Relaxed point defects in NaNdS2 (R-3m)

Each is one defect in a periodic cell, named by the atoms that it adds and removes. Nearby atoms may have rearranged, and its site needn't be the most stable one. Unless it was free, the lattice is the bulk crystal's, which may come from another functional.

P in place of one S atom (Na12Nd12PS23, charge +3), loosely relaxed in r2SCAN+rVV10:
48
Lattice="-8.214 2.3712 -6.5882 -2.0535 -8.2991 -6.5882 -10.2674 1.1856 6.5882" pbc="T T T"
Nd -10.323 -3.331 -9.815
P -8.559 -5.531 -8.995
S -6.563 -5.919 -8.348
S -8.227 -2.214 -8.266
S -12.358 -2.4 -8.238
Na -16.297 -4.8 -6.635
Na -10.379 -1.223 -6.597
Na -12.538 -4.657 -6.442
Na -8.192 -4.487 -6.341
S -8.408 -0.153 -5.005
S -8.263 -7.083 -4.855
S -10.355 -3.587 -4.855
S -12.422 -0.012 -4.883
S -4.043 -7.09 -4.775
S -14.5 -3.532 -4.789
S -6.145 -3.533 -4.81
S -18.573 -3.765 -4.525
Nd -6.121 0.565 -3.88
Nd -10.422 1.092 -3.478
Nd -14.371 -5.957 -3.341
Nd -6.191 -5.945 -3.286
Nd -8.303 -2.468 -3.259
Nd -12.381 -2.404 -3.264
Nd -10.297 -5.921 -3.223
Nd -4.087 -2.42 -3.216
Nd -16.437 -2.221 -3.231
Nd -14.415 1.235 -3.235
S -6.215 -1.19 -1.781
S -10.273 -1.13 -1.759
S -12.248 2.345 -1.751
S -8.24 -4.766 -1.65
S -12.401 -4.74 -1.671
S -14.385 -1.185 -1.703
S -2.122 -1.109 -1.687
S -16.423 2.406 -1.607
Na -16.398 -0.132 -0.113
Na -12.183 -0.029 -0.059
Na -6.253 -3.547 0.03
Na -10.279 -3.415 -0.03
Na -4.256 -0.03 0.007
Na -0.137 -0.004 -0.011
Na -14.315 -3.467 0.093
Na -8.199 -0.105 0.064
S -14.123 1.001 1.551
S -10.263 1.245 1.731
S -12.276 -2.354 1.76
S -8.256 -2.324 1.767
Nd -10.273 -1.091 3.375

P in place of one S atom (Na12Nd12PS23, charge +2, atomic moments summing to 0.5 μB), loosely relaxed in r2SCAN+rVV10:
48
Lattice="-8.214 2.3712 -6.5882 -2.0535 -8.2991 -6.5882 -10.2674 1.1856 6.5882" pbc="T T T"
S -8.675 -5.009 -10.797
Nd -10.516 -3.116 -9.922
P -9.724 -5.615 -8.982
S -6.146 -6.019 -8.302
S -8.286 -2.313 -8.303
S -12.458 -2.303 -8.233
Na -16.272 -4.843 -6.68
Na -10.269 -1.186 -6.563
Na -8.276 2.338 -6.583
Na -8.108 -4.679 -6.532
Na -12.467 -4.633 -6.509
Na -14.473 -1.24 -6.529
S -8.243 -7.128 -4.888
S -4.125 -7.047 -4.853
S -10.296 -3.575 -4.887
S -6.141 -3.545 -4.857
S -12.317 0.002 -4.879
S -8.167 -0.046 -4.853
S -14.467 -3.545 -4.808
Nd -10.301 1.166 -3.443
Nd -14.307 -5.936 -3.278
Nd -10.275 -5.933 -3.291
Nd -6.221 -5.928 -3.309
Nd -12.337 -2.373 -3.29
Nd -8.243 -2.422 -3.31
Nd -4.095 -2.361 -3.298
Nd -5.901 0.75 -3.334
Nd -14.385 1.176 -3.29
Nd -16.459 -2.388 -3.148
S -10.242 -1.116 -1.778
S -12.246 2.357 -1.778
S -8.257 -4.767 -1.686
S -12.295 -4.725 -1.691
S -14.402 -1.2 -1.723
S -2.062 -1.191 -1.716
S -16.401 2.385 -1.69
S -6.172 -1.335 -1.644
Na -10.275 -3.376 -0.089
Na -12.228 0.051 -0.083
Na -14.382 -3.553 -0.029
Na -16.429 -0.006 -0.026
Na -4.108 -0.002 0.025
Na -8.196 -0.172 0.081
S -12.288 -2.191 1.608
S -14.201 1.124 1.606
S -10.223 1.213 1.679
S -8.249 -2.452 1.78
Nd -10.241 -1.122 3.31
